Relaxed point defects in Mg7Al22O40 (Cm)

Each is one defect in a periodic cell, named by the atoms that it adds and removes. Nearby atoms may have rearranged, and its site needn't be the most stable one. Unless it was free, the lattice is the bulk crystal's, which may come from another functional.

One interstitial S atom (Al66Mg21O120S, charge +1, atomic moments summing to 0.8 μB), loosely relaxed in r2SCAN:
208
Lattice="9.8203 0 0.0034 4.9101 8.517 0.0017 -3.3578 0 23.1524" pbc="T T T"
O 6.727 2.827 0.748
O 11.642 5.666 0.748
O 6.731 8.5 0.746
O 4.051 1.261 0.766
O 8.951 1.557 0.757
O 8.957 4.105 0.771
O 4.045 4.396 0.755
O 4.051 6.944 0.768
O 8.955 7.23 0.758
O 1.666 2.823 0.885
O 6.576 5.664 0.901
O 11.486 8.503 0.898
Al 2.482 1.398 1.814
Al 7.393 1.409 1.817
Al 9.846 2.82 1.824
Al 2.484 4.243 1.813
Al 7.392 4.235 1.821
Al 4.933 5.66 1.826
Al 7.394 7.084 1.819
Al 12.305 7.075 1.82
Al 9.845 8.496 1.825
O 8.2 2.818 2.816
O 3.295 5.658 2.815
O 8.206 8.491 2.813
O 5.846 1.238 2.986
O 0.93 1.543 2.955
O 3.125 2.816 2.962
O 10.759 4.075 2.969
O 5.837 4.384 2.976
O 8.031 5.654 2.984
O 5.844 6.915 2.988
O 10.751 7.224 2.975
O 12.945 8.496 2.976
Mg 4.929 2.807 3.569
Mg 9.852 5.638 3.557
Mg 4.939 8.493 3.566
Al 1.663 2.798 4.123
Al 6.566 5.638 4.134
Al 11.488 8.479 4.129
Mg 8.186 2.784 4.708
Mg 3.3 5.624 4.708
Mg 8.204 8.449 4.701
O 7.299 1.206 5.436
O 2.396 1.499 5.382
O 9.994 2.78 5.382
O 2.396 4.065 5.406
O 7.286 4.357 5.426
O 5.103 5.614 5.441
O 7.29 6.884 5.437
O 12.213 7.194 5.411
O 10.018 8.458 5.429
O 4.933 2.782 5.58
O 9.852 5.609 5.569
O 4.929 8.453 5.576
Al 10.682 7.036 6.438
Al 0.844 1.391 6.468
Al 5.76 1.354 6.468
Al 3.25 2.775 6.489
Al 5.748 4.208 6.484
Al 10.67 4.151 6.487
Al 8.187 5.603 6.456
Al 5.734 7.019 6.484
Al 13.111 8.444 6.485
O 1.639 2.75 7.404
O 9.036 6.968 7.547
O 11.49 8.425 7.536
O 9.053 1.253 7.62
O 4.187 1.44 7.607
O 6.524 2.802 7.599
O 4.17 4.075 7.638
O 9.049 4.313 7.605
O 6.562 5.62 7.579
O 4.128 7.086 7.612
O 6.467 8.439 7.6
O 11.362 5.657 7.651
Al 8.21 8.466 8.163
Al 8.268 2.78 8.287
Al 3.27 5.521 8.351
Al 9.786 5.767 8.822
Al 5.078 2.768 8.886
Al 4.989 8.408 8.887
Al 11.51 8.378 9.338
Al 6.48 5.644 9.415
O 5.963 1.41 9.75
S 1.837 3.657 9.788
O 10.39 7.142 9.834
O 5.638 4.186 9.916
O 8.217 5.705 9.932
O 5.592 7.052 9.91
O 13.189 8.446 9.942
O 8.125 8.488 9.897
O 0.67 1.161 9.99
O 8.349 2.841 10.023
O 10.308 4.464 9.953
O 3.477 5.691 10.073
O 3.854 2.526 10.252
Al 2.339 1.396 10.522
Al 8.993 1.435 11.06
Al 8.854 4.322 11.149
Al 4.091 7.106 11.131
Al 8.957 7.196 11.083
Al 4.161 4.28 11.189
Al 5.438 1.763 11.384
O 4.891 0.142 12.149
O -0.301 0.071 12.193
O 7.194 1.51 12.171
O 9.619 2.894 12.22
O 7.402 4.306 12.25
O 9.6 5.762 12.154
O 2.535 7.054 12.225
O 7.462 7.246 12.217
O 2.326 1.464 12.271
O 2.606 4.302 12.29
O 4.821 5.763 12.254
O 4.949 3.078 12.391
Al 1.569 2.973 12.814
Al 6.575 5.789 12.784
Al 11.524 8.434 12.848
Al 3.076 0.12 13.297
Al 7.96 2.92 13.332
Al 3.11 5.723 13.337
Al -0.178 0.07 13.944
Al 9.634 5.759 13.92
Al 4.745 2.954 14.105
O 1.577 0.072 14.534
O 3.847 1.437 14.495
O -1.085 1.555 14.474
O 8.772 4.272 14.512
O 1.576 5.748 14.532
O 3.855 7.109 14.529
O 8.779 7.26 14.485
O 6.524 0.05 14.581
O 1.589 2.925 14.574
O 6.518 2.906 14.598
O 3.847 4.416 14.585
O 6.531 5.761 14.558
Mg 4.807 0.066 15.665
Al 2.326 1.507 15.694
Al 7.257 1.469 15.719
Mg -0.107 2.911 15.662
Al 2.328 4.314 15.719
Al 7.267 4.357 15.707
Mg 4.815 5.767 15.684
Al 7.255 7.149 15.686
Al 2.342 7.181 15.716
O -1.873 0.069 16.735
O 3.088 0.068 16.706
O 3.037 2.896 16.725
O 8.012 2.903 16.729
O 3.08 5.752 16.735
O 7.955 5.753 16.725
O 5.773 1.369 16.772
O 0.857 1.598 16.76
O 0.864 4.201 16.785
O 5.783 4.442 16.766
O 5.791 7.049 16.778
O 10.683 7.283 16.777
Mg -0.055 0.06 17.45
Mg 4.854 2.909 17.462
Mg 9.766 5.743 17.452
Al 6.431 0.057 17.961
Al 1.52 2.889 17.955
Al 6.443 5.737 17.955
Al 3.12 0.048 18.53
Al 8.034 2.887 18.545
Al 3.118 5.728 18.55
O 4.857 0.046 19.111
O 7.179 1.41 19.097
O 2.262 1.517 19.083
O -0.049 2.878 19.115
O 2.273 4.244 19.096
O 7.176 4.36 19.089
O 4.862 5.721 19.111
O 7.185 7.087 19.095
O 2.261 7.2 19.095
O 0.016 0.036 19.34
O 4.926 2.878 19.347
O 9.839 5.715 19.344
Mg -1.696 0.035 20.325
Al 0.729 1.42 20.345
Al 5.635 1.481 20.345
Mg 3.214 2.873 20.327
Al 0.727 4.318 20.341
Al 5.64 4.262 20.348
Mg 8.127 5.715 20.328
Al 5.636 7.158 20.341
Al 10.55 7.099 20.351
O 6.376 0.032 21.216
O 1.468 2.868 21.213
O 6.379 5.709 21.213
O 1.447 0.024 21.438
O 6.356 2.866 21.441
O 1.448 5.703 21.44
O -0.72 1.324 21.513
O 4.178 1.558 21.5
O 4.189 4.167 21.516
O 9.09 4.396 21.5
O 9.101 7.004 21.518
O 4.179 7.233 21.499
Mg 3.247 0.019 22.103
Mg 8.158 2.858 22.101
Mg 3.247 5.697 22.108
Al -0.053 0.005 22.643
Al 4.856 2.848 22.646
Al 9.768 5.685 22.647
Mg 1.559 2.831 23.147
Mg 6.473 5.669 23.148
Mg 1.561 8.512 23.148

One interstitial S atom (Al66Mg21O120S, charge +3, atomic moments summing to 0.8 μB), loosely relaxed in r2SCAN:
208
Lattice="9.8203 0 0.0034 4.9101 8.517 0.0017 -3.3578 0 23.1524" pbc="T T T"
Mg 4.926 2.834 0.001
Mg 4.925 8.511 0
O 4.055 1.27 0.782
O 8.964 1.557 0.788
O 6.735 2.834 0.77
O 8.963 4.11 0.785
O 4.053 4.398 0.785
O 11.644 5.674 0.768
O 4.052 6.95 0.783
O 8.965 7.234 0.786
O 6.736 8.512 0.764
O 1.673 2.835 0.915
O 6.581 5.673 0.918
O 11.492 8.513 0.923
Al 2.49 1.409 1.825
Al 7.399 1.423 1.832
Al 9.848 2.835 1.836
Al 7.398 4.248 1.83
Al 2.489 4.261 1.826
Al 4.937 5.675 1.835
Al 7.399 7.1 1.827
Al 12.309 7.088 1.831
Al 9.848 8.513 1.838
O 8.207 2.836 2.841
O 3.296 5.676 2.835
O 8.208 8.513 2.836
O 5.847 1.262 3.01
O 0.938 1.572 3
O 3.124 2.836 3.004
O 10.756 4.101 3.001
O 5.847 4.413 3.008
O 8.031 5.675 3.006
O 5.846 6.942 3.003
O 10.758 7.252 3.012
O 12.942 8.516 3.013
Mg 9.847 5.675 3.549
Mg 0.028 0.001 3.55
Mg 4.939 2.838 3.553
Al 6.573 0.001 4.14
Al 1.659 2.839 4.127
Al 6.571 5.68 4.134
Mg 3.288 -0.001 4.714
Mg 8.194 2.841 4.723
Mg 3.282 5.687 4.715
O 5.094 0.006 5.473
O 7.292 1.277 5.484
O 2.383 1.571 5.458
O 10.005 2.841 5.461
O 2.377 4.111 5.452
O 7.289 4.409 5.473
O 5.092 5.682 5.462
O 7.29 6.95 5.462
O 12.201 7.258 5.475
O 0.018 0.013 5.587
O 4.942 2.84 5.599
O 9.838 5.677 5.585
Al 8.188 0.011 6.499
Al 0.833 1.436 6.471
Al 5.749 1.409 6.488
Al 3.271 2.845 6.459
Al 10.65 4.249 6.471
Al 5.744 4.28 6.477
Al 8.187 5.678 6.483
Al 5.74 7.097 6.469
Al 10.651 7.109 6.475
O 1.558 0.009 7.635
O 6.547 0.007 7.621
O 9.055 1.342 7.639
O 4.131 1.518 7.621
O 1.651 2.837 7.583
O 4.111 4.171 7.593
O 9.057 4.35 7.628
O 6.556 5.695 7.589
O 11.379 5.688 7.627
O 9.052 6.995 7.608
O 4.142 7.21 7.606
O 6.471 2.85 7.691
Al 3.298 5.713 8.218
Al 8.207 8.496 8.216
Al 8.228 2.849 8.288
Al 4.913 2.854 8.819
Al 0.081 0.015 8.886
Al 9.913 5.692 8.866
Al 1.579 2.824 9.381
Al 6.473 5.749 9.392
Al 11.378 8.494 9.441
O 5.396 4.371 9.777
O 0.664 1.422 9.896
O 5.478 1.429 9.894
O 10.531 4.274 9.854
O 3.265 5.779 9.95
O 5.524 7.13 9.886
O 10.429 7.084 9.899
O 8.22 8.441 9.949
O 8.23 0.05 9.969
O 3.326 2.84 9.962
O 8.23 5.622 9.958
O 8.32 2.862 10.066
Al 3.907 1.268 10.968
Al 9.17 4.239 11.044
Al 3.849 4.42 10.957
Al -0.741 1.374 11.133
Al 4.027 7.136 11.09
Al 8.942 7.054 11.094
S 6.368 3.011 11.404
O 4.756 5.678 12.133
O 4.795 -0.001 12.159
O 2.623 1.44 12.226
O -0.103 2.837 12.224
O 4.943 2.959 12.195
O 2.565 4.246 12.216
O 9.554 5.602 12.168
O 2.528 7.049 12.216
O 7.444 7.118 12.211
O 4.777 8.49 12.172
O 7.228 4.118 12.265
O 7.574 1.348 12.351
Al 1.689 2.829 12.806
Al 6.445 5.819 12.803
Al 11.461 8.439 12.814
Al 3.081 5.673 13.315
Al 8.03 8.506 13.315
Al 8.178 2.719 13.474
Al 9.66 5.658 13.944
Al 4.776 8.473 13.947
Al 4.79 2.83 14.12
O 3.904 1.34 14.496
O 6.562 2.791 14.531
O 8.79 4.154 14.48
O 3.887 4.311 14.49
O 1.597 5.649 14.503
O 6.533 5.656 14.531
O 3.885 6.999 14.487
O 8.799 7.149 14.483
O 6.539 8.498 14.504
O -0.965 1.434 14.574
O 1.633 2.818 14.558
O 11.456 8.492 14.568
Al 2.371 1.419 15.719
Mg -0.053 2.82 15.728
Al 2.365 4.221 15.716
Al 7.281 4.258 15.722
Mg 4.831 5.668 15.677
Al 2.366 7.095 15.716
Al 7.288 7.063 15.708
Mg 9.751 8.486 15.68
Al 7.288 1.356 15.757
O 3.083 2.823 16.706
O 8.027 2.82 16.721
O 5.797 4.346 16.743
O 3.11 5.658 16.703
O 7.982 5.654 16.698
O 5.81 6.964 16.75
O 3.068 8.483 16.736
O 8.028 8.497 16.705
O 5.798 1.285 16.768
O 0.911 1.512 16.782
O 0.901 4.13 16.773
O 10.712 7.188 16.768
Mg 4.884 2.819 17.489
Mg 9.789 5.661 17.475
Mg 4.888 8.493 17.471
Al 1.557 2.821 17.98
Al 6.45 5.661 17.963
Al 11.357 8.49 17.982
Al 3.141 5.662 18.548
Al 8.053 8.499 18.55
Al 8.055 2.821 18.565
O 7.194 1.345 19.089
O 2.296 1.461 19.091
O -0.025 2.823 19.107
O 2.292 4.184 19.088
O 7.194 4.301 19.078
O 4.882 5.661 19.094
O 7.196 7.021 19.077
O 2.285 7.135 19.091
O 9.789 8.499 19.109
O 4.947 2.824 19.364
O 9.857 5.661 19.357
O 4.949 8.502 19.354
Mg 3.234 2.825 20.344
Mg 8.142 5.664 20.335
Mg 3.233 8.501 20.336
Al 0.745 1.375 20.359
Al 5.656 1.436 20.366
Al 5.654 4.214 20.362
Al 0.744 4.275 20.361
Al 5.655 7.116 20.358
Al 10.563 7.051 20.364
O 1.484 2.826 21.219
O 6.394 5.665 21.213
O 11.305 8.502 21.222
O -0.711 1.291 21.515
O 4.202 1.522 21.526
O 6.373 2.828 21.456
O 4.2 4.134 21.521
O 9.108 4.362 21.522
O 1.459 5.665 21.455
O 9.107 6.97 21.519
O 4.202 7.199 21.519
O 6.373 8.503 21.453
Mg 8.174 2.826 22.12
Mg 3.26 5.668 22.117
Mg 8.172 8.506 22.121
Al 4.868 2.831 22.659
Al 9.775 5.669 22.658
Al 4.869 8.507 22.655
Mg 6.477 5.671 23.149

One interstitial N atom (Al66Mg21NO120, charge -3), loosely relaxed in r2SCAN:
208
Lattice="9.8203 0 0.0034 4.9101 8.517 0.0017 -3.3578 0 23.1524" pbc="T T T"
Mg 0.041 0.004 0.017
Mg 4.947 2.839 0.022
Mg 9.858 5.683 0.029
O 6.768 2.842 0.744
O 11.678 5.681 0.748
O 1.856 0.005 0.753
O 4.074 1.268 0.762
O 8.989 1.573 0.767
O 8.985 4.108 0.76
O 4.077 4.412 0.763
O 4.077 6.95 0.754
O 8.982 7.257 0.766
O 6.606 0.004 0.893
O 1.698 2.836 0.895
O 6.614 5.685 0.892
Al 7.423 1.426 1.85
Al 4.964 0.005 1.864
Al 2.514 1.421 1.862
Al 9.884 2.845 1.869
Al 2.515 4.263 1.861
Al 7.431 4.262 1.85
Al 4.973 5.684 1.854
Al 7.43 7.108 1.859
Al 12.332 7.097 1.853
O 8.234 2.841 2.836
O 3.337 5.691 2.831
O 3.323 0.009 2.858
O 8.065 0.001 2.963
O 5.876 1.281 2.962
O 0.974 1.574 2.989
O 3.165 2.822 2.96
O 10.785 4.117 2.952
O 5.891 4.414 2.96
O 8.086 5.688 2.965
O 5.876 6.954 2.96
O 10.776 7.253 2.961
Mg 0.053 0.004 3.626
Mg 4.968 2.858 3.634
Mg 9.898 5.674 3.676
Al 6.589 0.008 4.185
Al 1.702 2.878 4.224
Al 6.627 5.694 4.179
Mg 3.283 0.071 4.822
Mg 8.23 2.825 4.776
Mg 3.359 5.707 4.783
O 2.505 4.111 5.297
O 5.127 0.046 5.392
O 7.35 1.219 5.424
O 10.046 2.858 5.372
O 7.404 4.453 5.415
O 5.201 5.629 5.38
O 7.295 6.976 5.411
O 12.158 7.233 5.393
O 2.371 1.625 5.572
O 5.063 2.838 5.576
O 9.871 5.699 5.621
O 4.925 8.462 5.587
Al 0.732 1.392 6.514
Al 5.828 1.427 6.538
Al 5.952 4.24 6.517
Al 8.239 5.778 6.549
Al 5.714 7.027 6.541
Al 10.596 7.155 6.535
Al 3.415 2.996 6.587
Al 13.061 8.325 6.57
Al 10.684 4.209 6.747
O 4.076 6.889 7.455
O 8.976 7.196 7.534
O 6.491 0.008 7.566
O 4.229 1.545 7.609
O 6.721 2.79 7.602
O 6.643 5.754 7.572
O 1.544 0.029 7.666
O 8.834 0.916 7.744
O 4.635 4.173 7.664
O 8.991 4.581 7.697
O 11.269 5.992 7.735
O 0.406 2.616 7.765
N 2.334 3.771 7.814
Al 3.311 0.108 8.301
Al 8.494 2.753 8.284
Al 3.211 5.363 8.26
Al 5.143 2.881 8.948
Al 0.129 0.064 8.983
Al 9.929 5.722 8.974
Al 1.543 2.964 9.261
Al 6.49 5.694 9.405
Al 11.417 8.502 9.409
O 5.617 1.418 9.903
O 5.552 7.109 9.87
O 3.363 0.04 10.034
O 0.705 1.444 9.982
O 3.428 2.82 10.012
O 8.311 2.821 10.039
O 5.67 4.264 9.998
O 10.428 4.32 9.988
O 3.407 5.63 10.018
O 8.225 5.736 9.984
O 10.429 7.15 9.958
O 13.148 8.478 10.013
Al 4.061 1.444 11.083
Al 8.984 1.425 11.106
Al 4.069 4.239 11.082
Al 8.943 4.264 11.089
Al 4.027 7.062 11.056
Al 8.931 7.128 11.099
O 4.759 0.014 12.248
O 4.762 2.836 12.181
O 4.766 5.682 12.243
O 9.611 5.702 12.167
O 4.727 8.495 12.151
O 2.542 1.414 12.272
O 7.448 1.427 12.265
O 9.668 2.842 12.271
O 7.443 4.249 12.266
O 2.543 4.265 12.261
O 2.518 7.072 12.251
O 7.42 7.128 12.26
Al 1.628 2.841 12.722
Al 6.535 5.68 12.737
Al 11.448 8.513 12.734
Al 3.072 0.012 13.265
Al 7.984 2.839 13.263
Al 3.076 5.674 13.253
Al 4.725 2.839 13.903
Al 9.63 5.68 13.892
Al 4.721 8.511 13.88
O 1.581 0.002 14.548
O 3.869 1.368 14.547
O -1.041 1.467 14.536
O 1.61 2.84 14.549
O 8.777 4.209 14.544
O 3.868 4.312 14.541
O 1.583 5.677 14.544
O 3.864 7.042 14.532
O 8.773 7.155 14.537
O 6.5 2.837 14.555
O 6.518 5.679 14.553
O 11.428 8.514 14.551
Mg -0.093 2.838 15.627
Al 2.341 4.233 15.648
Mg 4.816 5.679 15.632
Al 2.342 7.12 15.647
Mg 9.726 8.516 15.635
Al 2.342 1.445 15.65
Al 7.256 1.393 15.652
Al 7.255 4.282 15.654
Al 7.252 7.076 15.651
O 3.095 -0.001 16.721
O 3.034 2.84 16.736
O 8.008 2.839 16.722
O 3.096 5.678 16.717
O 7.943 5.681 16.737
O 3.035 8.515 16.733
O 5.793 1.296 16.773
O 0.881 1.543 16.773
O 0.88 4.136 16.772
O 5.791 4.381 16.775
O 5.79 6.975 16.774
O 10.7 7.219 16.774
Mg -0.05 0.001 17.406
Mg 4.861 2.838 17.407
Mg 9.769 5.677 17.409
Al 1.544 2.841 17.923
Al 6.454 5.679 17.925
Al 11.366 8.516 17.925
Al 3.131 0 18.515
Al 8.043 2.84 18.516
Al 3.132 5.678 18.512
O 4.874 0 19.119
O 7.194 1.366 19.099
O 2.284 1.475 19.099
O -0.037 2.841 19.12
O 2.284 4.205 19.098
O 7.193 4.314 19.101
O 4.873 5.679 19.121
O 7.192 7.043 19.101
O 2.283 7.152 19.097
O 0.032 0.002 19.324
O 4.942 2.84 19.325
O 9.851 5.678 19.327
Mg -1.677 0.002 20.317
Al 0.747 1.394 20.331
Al 5.657 1.448 20.332
Mg 3.233 2.84 20.319
Al 5.657 4.232 20.334
Al 0.747 4.287 20.332
Mg 8.142 5.678 20.322
Al 5.656 7.127 20.335
Al 10.566 7.07 20.334
O 6.398 0.001 21.223
O 1.488 2.841 21.224
O 6.397 5.68 21.227
O 1.467 0.002 21.431
O 6.379 2.839 21.431
O 1.468 5.679 21.43
O -0.704 1.304 21.502
O 4.208 1.538 21.504
O 4.207 4.142 21.502
O 9.117 4.377 21.505
O 9.116 6.981 21.503
O 4.206 7.219 21.505
Mg 3.27 0.002 22.111
Mg 8.181 2.842 22.117
Mg 3.271 5.68 22.11
Al -0.028 0.005 22.662
Al 4.885 2.842 22.661
Al 9.792 5.68 22.663

One interstitial N atom (Al66Mg21NO120, charge -1), loosely relaxed in r2SCAN:
208
Lattice="9.8203 0 0.0034 4.9101 8.517 0.0017 -3.3578 0 23.1524" pbc="T T T"
Mg 0.012 0.002 0.009
Mg 4.92 2.839 0.01
Mg 9.832 5.68 0.008
O 1.827 0.002 0.762
O 4.05 1.271 0.774
O 8.962 1.573 0.772
O 6.737 2.843 0.763
O 8.96 4.112 0.772
O 4.052 4.41 0.774
O 11.647 5.682 0.764
O 4.05 6.95 0.768
O 8.962 7.248 0.779
O 6.584 0.004 0.904
O 1.673 2.842 0.901
O 6.583 5.682 0.906
Al 2.49 1.42 1.847
Al 7.403 1.428 1.847
Al 2.492 4.269 1.845
Al 7.402 4.259 1.849
Al 7.4 7.107 1.85
Al 12.314 7.1 1.848
Al 4.943 0.005 1.855
Al 9.854 2.844 1.853
Al 4.943 5.685 1.852
O 8.216 2.844 2.85
O 3.306 5.688 2.847
O 3.302 0.006 2.851
O 8.051 0.008 2.98
O 5.853 1.271 2.982
O 0.944 1.581 2.984
O 3.136 2.849 2.977
O 10.766 4.114 2.981
O 5.857 4.421 2.986
O 8.046 5.682 2.982
O 5.852 6.953 2.984
O 10.765 7.264 2.988
Mg 0.041 0.01 3.623
Mg 4.951 2.848 3.593
Mg 9.862 5.689 3.595
Al 6.593 0.014 4.174
Al 1.678 2.852 4.172
Al 6.588 5.691 4.176
Mg 3.277 0.017 4.78
Mg 8.245 2.826 4.78
Mg 3.337 5.73 4.775
O 5.11 0.02 5.449
O 7.293 1.267 5.425
O 2.414 1.629 5.427
O 10.071 2.878 5.429
O 2.423 4.145 5.438
O 5.161 5.681 5.428
O 7.322 6.925 5.427
O 12.205 7.287 5.431
O 7.333 4.412 5.452
O 0.054 0.021 5.59
O 4.968 2.856 5.571
O 9.876 5.703 5.573
Al 5.785 1.427 6.49
Al 3.31 2.86 6.49
Al 5.775 4.294 6.491
Al 10.688 4.27 6.488
Al 8.217 5.704 6.499
Al 10.694 7.132 6.493
Al 8.261 0.022 6.587
Al 0.856 1.418 6.591
Al 5.767 7.143 6.59
O 1.755 0.022 7.472
O 9.018 1.495 7.459
O 4.112 7.071 7.463
O 6.595 0.021 7.598
O 4.196 1.531 7.588
O 1.694 2.893 7.586
O 6.499 2.869 7.62
O 4.175 4.169 7.578
O 9.083 4.395 7.584
O 6.595 5.686 7.604
O 11.41 5.697 7.623
O 9.102 7.036 7.59
Al 3.346 0.028 8.208
Al 8.257 2.877 8.226
Al 3.349 5.688 8.223
Al 5.038 2.865 8.877
Al 9.934 5.706 8.877
Al 6.549 0.019 9.439
Al 1.634 2.934 9.419
Al 6.521 5.673 9.448
O 5.57 1.424 9.845
O 10.462 7.144 9.847
O 3.402 2.841 9.906
O 5.579 4.255 9.861
O 10.48 4.319 9.862
O 8.3 5.726 9.909
O 3.276 0.04 9.997
O 0.857 1.507 10.005
O 8.293 2.894 9.956
O 3.383 5.634 9.95
O 5.752 7.089 10.113
O 13.071 8.515 10.149
Al 1.613 0.062 10.875
Al 8.926 1.496 10.954
Al 3.92 7.004 11.018
Al 4.207 1.453 11.09
Al 4.036 4.204 11.084
Al 8.934 4.325 11.079
Al 9.107 7.095 11.102
O 0.326 0.587 12.094
O 2.6 1.338 12.113
O 4.769 2.803 12.132
O 9.64 5.716 12.136
O 7.496 7.304 12.095
O 4.853 0.021 12.166
O 7.502 1.436 12.239
O 9.602 2.977 12.188
O 2.467 4.156 12.191
O 7.366 4.422 12.189
O 4.627 5.442 12.247
O 2.42 6.985 12.23
N 4.929 7.662 12.458
Al 1.541 2.757 12.71
Al 6.348 5.925 12.683
Al 11.532 8.501 12.76
Al 7.913 2.946 13.193
Al 3.197 0.027 13.331
Al 3.003 5.591 13.256
Al 4.725 2.859 13.877
Al 9.613 5.649 13.88
Al 4.715 8.41 14.068
O -1.054 1.399 14.549
O 3.873 1.359 14.484
O 1.574 2.77 14.509
O 6.48 2.851 14.491
O 8.733 4.186 14.485
O 3.81 4.27 14.525
O 1.524 5.612 14.532
O 6.478 5.738 14.505
O 8.773 7.156 14.471
O 11.404 8.502 14.546
O 1.636 0.005 14.561
O 3.757 6.965 14.622
Mg -0.132 2.799 15.607
Al 7.223 4.283 15.622
Mg 4.767 5.645 15.643
Mg 9.717 8.508 15.648
Al 2.318 1.418 15.666
Al 7.245 1.374 15.65
Al 2.302 4.197 15.655
Al 2.296 7.073 15.693
Al 7.229 7.07 15.652
O 3.002 2.807 16.717
O 7.973 2.831 16.694
O 0.832 4.095 16.748
O 5.768 4.368 16.741
O 3.038 5.622 16.738
O 7.922 5.67 16.694
O 2.997 8.491 16.748
O 8.002 8.502 16.71
O 5.768 1.294 16.756
O 0.847 1.508 16.766
O 5.757 6.969 16.757
O 10.654 7.199 16.777
Mg 4.833 2.832 17.41
Mg 9.738 5.644 17.416
Mg 4.821 8.496 17.437
Al 1.5 2.813 17.926
Al 6.423 5.667 17.916
Al 11.331 8.509 17.935
Al 8.008 2.826 18.502
Al 3.092 5.656 18.529
Al 8.017 8.503 18.516
O 7.16 1.356 19.094
O 2.249 1.457 19.092
O -0.074 2.821 19.111
O 2.24 4.181 19.094
O 7.161 4.305 19.077
O 4.841 5.663 19.111
O 7.162 7.029 19.083
O 2.249 7.138 19.101
O 9.756 8.51 19.118
O 4.908 2.83 19.324
O 9.82 5.664 19.328
O 4.91 8.502 19.34
Al 0.714 1.379 20.336
Al 5.625 1.441 20.334
Mg 3.199 2.826 20.317
Al 5.623 4.222 20.328
Al 0.712 4.273 20.333
Mg 8.112 5.666 20.316
Al 5.625 7.113 20.337
Al 10.536 7.059 20.335
Mg 3.199 8.507 20.325
O 1.453 2.826 21.221
O 6.367 5.667 21.216
O 11.273 8.51 21.224
O 6.346 2.834 21.433
O 1.435 5.667 21.435
O 6.348 8.506 21.441
O -0.736 1.291 21.512
O 4.176 1.533 21.511
O 4.172 4.135 21.505
O 9.085 4.369 21.513
O 9.084 6.971 21.507
O 4.178 7.205 21.516
Mg 8.149 2.832 22.11
Mg 3.237 5.671 22.112
Mg 8.152 8.511 22.111
Al 4.854 2.839 22.653
Al 9.764 5.675 22.656
Al 4.856 8.512 22.659
